Relaxed surfaces of FeAl5 (I4/mcm)

Miller indices refer to the conventional cell with roughly a = 6.3 Å, c = 9.6 Å. A slab's termination, or an adsorbate's site, needn't be the most stable one. Unless it was free, the lattice is the bulk crystal's, which may come from another functional.

A (110) slab (60 Al and 12 Fe atoms), relaxed in r2SCAN with the first 24 atoms held:
72
Lattice="8.8805 0 0 0 9.5397 0 0 0 26.0776" pbc="T T F"
Al 5.277 1.412 11.51
Al 8.043 1.412 11.51
Al 0.837 3.358 11.51
Al 3.603 3.358 11.51
Al 0.837 6.182 11.51
Al 3.603 6.182 11.51
Al 5.277 8.128 11.51
Al 8.043 8.128 11.51
Al 2.22 1.412 12.893
Al 6.66 3.358 12.893
Al 6.66 6.182 12.893
Al 2.22 8.128 12.893
Al 0 0 13.73
Al 4.44 0 13.73
Fe 0 2.385 13.73
Fe 4.44 2.385 13.73
Al 0 4.77 13.73
Al 4.44 4.77 13.73
Fe 0 7.155 13.73
Fe 4.44 7.155 13.73
Al 6.66 1.412 14.567
Al 2.22 3.358 14.567
Al 2.22 6.182 14.567
Al 6.66 8.128 14.567
Al 0.87 1.316 7.196
Al 3.571 1.316 7.196
Al 5.31 3.454 7.196
Al 8.011 3.454 7.196
Al 5.31 6.086 7.196
Al 8.011 6.086 7.196
Al 0.87 8.224 7.196
Al 3.571 8.224 7.196
Al 6.66 1.363 8.311
Al 2.22 3.407 8.311
Al 2.22 6.133 8.311
Al 6.66 8.177 8.311
Fe 0 2.385 9.259
Fe 4.44 2.385 9.259
Fe 0 7.155 9.259
Fe 4.44 7.155 9.259
Al 4.483 0 9.375
Al 8.838 0 9.375
Al 0.043 4.77 9.375
Al 4.397 4.77 9.375
Al 2.22 1.446 10.046
Al 6.66 3.324 10.046
Al 6.66 6.216 10.046
Al 2.22 8.094 10.046
Al 0.83 1.378 15.93
Al 3.61 1.378 15.93
Al 5.271 3.392 15.93
Al 8.05 3.392 15.93
Al 5.271 6.147 15.93
Al 8.05 6.147 15.93
Al 0.83 8.162 15.93
Al 3.61 8.162 15.93
Al 6.66 1.334 17.371
Al 2.22 3.436 17.371
Al 2.22 6.104 17.371
Al 6.66 8.206 17.371
Fe 0 2.385 18.055
Fe 4.44 2.385 18.055
Fe 0 7.155 18.055
Fe 4.44 7.155 18.055
Al 4.45 0 18.248
Al 8.871 0 18.248
Al 0.01 4.77 18.248
Al 4.431 4.77 18.248
Al 2.22 1.358 18.757
Al 6.66 3.412 18.757
Al 6.66 6.128 18.757
Al 2.22 8.182 18.757

A (100) slab (40 Al and 8 Fe atoms), relaxed in r2SCAN:
48
Lattice="6.2795 0 0 0 9.5397 0 0 0 25.5152" pbc="T T F"
Al 5.191 1.406 7.186
Al 1.089 3.364 7.186
Al 1.089 6.176 7.186
Al 5.191 8.134 7.186
Al 3.041 0 8.013
Al 3.238 4.77 8.013
Fe 3.14 2.385 8.152
Fe 3.14 7.155 8.152
Al 0.975 1.372 9.062
Al 5.304 3.398 9.062
Al 5.304 6.142 9.062
Al 0.975 8.168 9.062
Al 4.144 1.387 10.21
Al 2.135 3.383 10.21
Al 2.135 6.157 10.21
Al 4.144 8.153 10.21
Al 6.271 0 11.241
Fe 0 2.385 11.174
Al 0.009 4.77 11.241
Fe 0 7.155 11.174
Al 2.161 1.411 12.157
Al 4.119 3.359 12.157
Al 4.119 6.181 12.157
Al 2.161 8.129 12.157
Al 5.301 1.411 13.359
Al 0.978 3.359 13.359
Al 0.978 6.181 13.359
Al 5.301 8.128 13.359
Al 3.131 0 14.275
Fe 3.14 2.385 14.341
Al 3.149 4.77 14.275
Fe 3.14 7.155 14.341
Al 1.004 1.387 15.306
Al 5.276 3.383 15.306
Al 5.276 6.157 15.306
Al 1.004 8.153 15.306
Al 4.115 1.372 16.454
Al 2.164 3.398 16.454
Al 2.164 6.142 16.454
Al 4.115 8.168 16.454
Fe 0 2.385 17.364
Fe 0 7.155 17.364
Al 6.181 0 17.503
Al 0.099 4.77 17.503
Al 2.051 1.406 18.329
Al 4.229 3.364 18.329
Al 4.229 6.176 18.329
Al 2.051 8.134 18.329

A (001) slab (40 Al and 8 Fe atoms, net moment 1.8 μB), relaxed in r2SCAN with the first 24 atoms held:
48
Lattice="6.2795 0 0 0 6.2795 0 0 0 31.8073" pbc="T T F"
Al 0 0 11.84
Al 3.14 3.14 11.84
Al 4.118 0.978 13.252
Al 0.978 2.162 13.252
Al 5.301 4.118 13.252
Al 2.162 5.301 13.252
Fe 0 0 14.225
Fe 3.14 3.14 14.225
Al 2.162 0.978 15.198
Al 5.301 2.162 15.198
Al 0.978 4.118 15.198
Al 4.118 5.301 15.198
Al 0 0 16.61
Al 3.14 3.14 16.61
Al 2.162 0.978 18.022
Al 5.301 2.162 18.022
Al 0.978 4.118 18.022
Al 4.118 5.301 18.022
Fe 0 0 18.995
Fe 3.14 3.14 18.995
Al 4.118 0.978 19.967
Al 0.978 2.162 19.967
Al 5.301 4.118 19.967
Al 2.162 5.301 19.967
Al 0 0 7.046
Al 3.14 3.14 7.046
Al 2.189 0.953 8.408
Al 5.326 2.189 8.408
Al 0.953 4.091 8.408
Al 4.091 5.326 8.408
Fe 0 0 9.462
Fe 3.14 3.14 9.465
Al 4.126 0.986 10.39
Al 0.986 2.154 10.39
Al 5.294 4.126 10.39
Al 2.154 5.294 10.39
Al 0 0 21.406
Al 3.14 3.14 21.367
Al 4.104 0.994 22.79
Al 0.994 2.176 22.79
Al 5.285 4.104 22.79
Al 2.176 5.285 22.79
Fe 3.14 3.14 23.741
Fe 0 0 23.903
Al 2.286 1.103 24.809
Al 5.176 2.286 24.809
Al 1.103 3.994 24.809
Al 3.994 5.176 24.809

A (112) slab (80 Al and 16 Fe atoms), relaxed in r2SCAN:
96
Lattice="8.8805 0 0 0 13.0334 0 0 0 27.1401" pbc="T T F"
Al 0.177 0.271 7.157
Al 4.263 6.788 7.157
Al 2.416 1.858 7.532
Al 2.024 8.375 7.532
Al 4.046 4.243 7.553
Al 0.394 10.759 7.553
Al 1.445 4.34 8.172
Al 2.995 10.857 8.172
Al 6.747 0.898 8.623
Al 6.573 7.415 8.623
Fe 0.105 2.186 8.669
Fe 4.583 2.17 8.702
Al 6.672 3.513 8.712
Fe 4.335 8.703 8.669
Fe 8.738 8.687 8.702
Al 6.648 10.03 8.712
Al 3.732 0.008 9.623
Al 0.709 6.525 9.623
Al 3.456 6.362 9.684
Al 0.985 12.879 9.684
Al 2.24 2.324 10.091
Al 2.2 8.841 10.091
Al 4.437 3.916 10.35
Al 8.813 3.955 10.354
Al 0.003 10.433 10.35
Al 4.508 10.472 10.354
Al 6.613 5.559 10.631
Al 6.707 12.076 10.631
Al 5.383 1.413 11.016
Al 8.172 1.365 10.974
Al 5.149 7.882 10.974
Al 7.938 7.93 11.016
Al 2.197 4.431 11.872
Fe 4.404 5.688 11.946
Al 2.243 10.947 11.872
Fe 0.036 12.205 11.946
Al 2.278 0.455 12.025
Fe 8.83 5.718 11.955
Al 2.162 6.972 12.025
Fe 4.49 12.235 11.955
Al 5.294 3.49 12.921
Al 8.047 3.462 12.914
Al 5.274 9.979 12.914
Al 8.027 10.006 12.921
Al 6.635 5.848 13.192
Al 6.686 12.364 13.192
Al 0.044 0.922 13.56
Al 4.484 0.944 13.577
Al 4.397 7.438 13.56
Al 8.837 7.46 13.577
Al 2.246 2.534 13.946
Al 2.194 9.051 13.946
Al 0.834 4.92 14.224
Al 3.587 4.893 14.217
Al 0.853 11.409 14.217
Al 3.607 11.437 14.224
Al 6.719 1.41 15.113
Al 6.602 7.927 15.113
Fe 0.05 2.664 15.183
Fe 4.476 2.694 15.191
Fe 4.39 9.181 15.183
Fe 8.844 9.211 15.191
Al 6.683 3.952 15.266
Al 6.637 10.468 15.266
Al 0.943 0.452 16.121
Al 3.497 6.969 16.121
Al 3.732 0.5 16.164
Al 0.708 7.017 16.164
Al 2.267 2.823 16.506
Al 2.173 9.34 16.506
Al 0.068 4.427 16.783
Al 4.443 4.466 16.788
Al 4.373 10.944 16.783
Al 8.878 10.983 16.788
Al 6.64 6.058 17.046
Al 6.681 12.575 17.046
Al 8.172 1.857 17.515
Al 5.425 2.021 17.454
Al 5.148 8.374 17.515
Al 7.895 8.537 17.454
Al 2.208 4.869 18.426
Fe 4.298 6.212 18.436
Al 2.232 11.386 18.426
Fe 0.142 12.728 18.436
Al 2.307 0.967 18.515
Fe 8.775 6.196 18.469
Al 2.133 7.484 18.515
Fe 4.546 12.713 18.469
Al 7.434 4.042 18.965
Al 5.887 10.559 18.965
Al 6.856 0.008 19.605
Al 4.834 4.14 19.585
Al 6.464 6.525 19.605
Al 8.487 10.657 19.585
Al 4.617 1.595 19.98
Al 8.703 8.111 19.98

A (110) slab (120 Al and 24 Fe atoms), relaxed in r2SCAN:
144
Lattice="9.5397 0 0 0 17.761 0 0 0 27.4607" pbc="T T F"
Al 1.323 0.922 7.192
Al 8.217 0.922 7.192
Al 3.449 16.826 7.193
Al 6.091 16.826 7.193
Al 1.356 3.689 7.281
Al 8.184 3.689 7.281
Al 3.422 14.056 7.297
Al 6.118 14.056 7.297
Al 3.404 2.249 8.307
Al 6.136 2.249 8.307
Al 1.367 15.497 8.301
Al 8.172 15.497 8.301
Al 1.384 6.597 8.557
Al 8.155 6.597 8.557
Al 3.396 11.159 8.58
Al 6.144 11.159 8.58
Al 4.77 4.459 9.211
Al 0 8.839 9.222
Al 4.77 8.906 9.209
Fe 2.383 17.752 9.241
Fe 7.157 17.752 9.241
Fe 2.377 4.459 9.322
Fe 7.163 4.459 9.322
Al 0 13.312 9.261
Al 0 17.686 9.347
Al 4.77 0.06 9.351
Fe 2.385 8.876 9.381
Fe 7.154 8.876 9.381
Fe 2.39 13.297 9.352
Fe 7.15 13.297 9.352
Al 0 4.448 9.483
Al 4.77 13.304 9.508
Al 1.455 2.197 10.058
Al 8.085 2.197 10.058
Al 3.408 6.662 10.089
Al 6.132 6.662 10.089
Al 1.359 11.086 10.092
Al 8.181 11.086 10.092
Al 3.309 15.558 10.064
Al 6.231 15.558 10.064
Al 3.367 0.84 11.519
Al 6.172 0.84 11.519
Al 3.381 3.599 11.491
Al 6.158 3.599 11.491
Al 1.387 8.051 11.54
Al 8.153 8.051 11.54
Al 3.377 9.705 11.537
Al 6.162 9.705 11.537
Al 1.392 14.163 11.525
Al 8.147 14.163 11.525
Al 1.409 16.921 11.524
Al 8.131 16.921 11.524
Al 1.425 5.29 11.557
Al 8.115 5.29 11.557
Al 3.343 12.466 11.585
Al 6.197 12.466 11.585
Al 1.421 2.216 12.878
Al 8.119 2.216 12.878
Al 3.379 6.684 12.908
Al 6.161 6.684 12.908
Al 1.384 11.083 12.923
Al 8.156 11.083 12.923
Al 3.355 15.538 12.892
Al 6.184 15.538 12.892
Fe 2.39 0.005 13.725
Fe 7.149 0.005 13.725
Al 0 4.414 13.708
Fe 2.389 4.444 13.716
Fe 7.151 4.444 13.716
Al 4.77 4.45 13.694
Fe 2.381 8.877 13.745
Fe 7.158 8.877 13.745
Al 0 13.33 13.745
Fe 2.38 13.315 13.735
Fe 7.16 13.315 13.735
Al 0 17.758 13.708
Al 4.77 17.752 13.716
Al 0 8.87 13.766
Al 4.77 8.906 13.752
Al 4.77 13.323 13.752
Al 3.386 2.238 14.537
Al 6.154 2.238 14.537
Al 1.391 6.637 14.552
Al 8.148 6.637 14.552
Al 3.349 11.105 14.582
Al 6.191 11.105 14.582
Al 1.415 15.543 14.569
Al 8.125 15.543 14.569
Al 1.427 0.854 15.876
Al 8.112 0.854 15.876
Al 1.393 3.615 15.924
Al 8.147 3.615 15.924
Al 3.383 5.27 15.921
Al 6.157 5.27 15.921
Al 3.345 8.031 15.903
Al 6.195 8.031 15.903
Al 1.403 12.481 15.942
Al 8.137 12.481 15.942
Al 3.362 14.16 15.936
Al 6.178 14.16 15.936
Al 3.378 16.918 15.936
Al 6.162 16.918 15.936
Al 1.389 9.722 15.969
Al 8.151 9.722 15.969
Al 3.411 2.235 17.369
Al 6.129 2.235 17.369
Al 1.362 6.659 17.372
Al 8.177 6.659 17.372
Al 3.315 11.124 17.402
Al 6.224 11.124 17.402
Al 1.46 15.524 17.396
Al 8.079 15.524 17.396
Al 0 0.016 17.952
Al 4.77 8.872 17.977
Fe 2.38 0.023 18.107
Fe 7.16 0.023 18.107
Fe 2.384 4.444 18.08
Fe 7.155 4.444 18.08
Fe 2.393 8.861 18.139
Fe 7.146 8.861 18.139
Al 0 13.26 18.11
Al 4.77 13.396 18.115
Al 4.77 0.009 18.199
Al 4.77 4.481 18.239
Al 0 8.862 18.249
Fe 2.387 13.329 18.219
Fe 7.153 13.329 18.219
Al 0 4.414 18.251
Al 1.374 2.161 18.881
Al 8.166 2.161 18.881
Al 3.386 6.723 18.903
Al 6.154 6.723 18.903
Al 1.366 11.071 19.154
Al 8.174 11.071 19.154
Al 3.402 15.585 19.159
Al 6.137 15.585 19.159
Al 3.414 9.631 20.179
Al 6.126 9.631 20.179
Al 1.348 17.026 20.163
Al 8.192 17.026 20.163
Al 3.447 12.399 20.269
Al 6.093 12.399 20.269
Al 1.321 14.256 20.267
Al 8.219 14.256 20.267
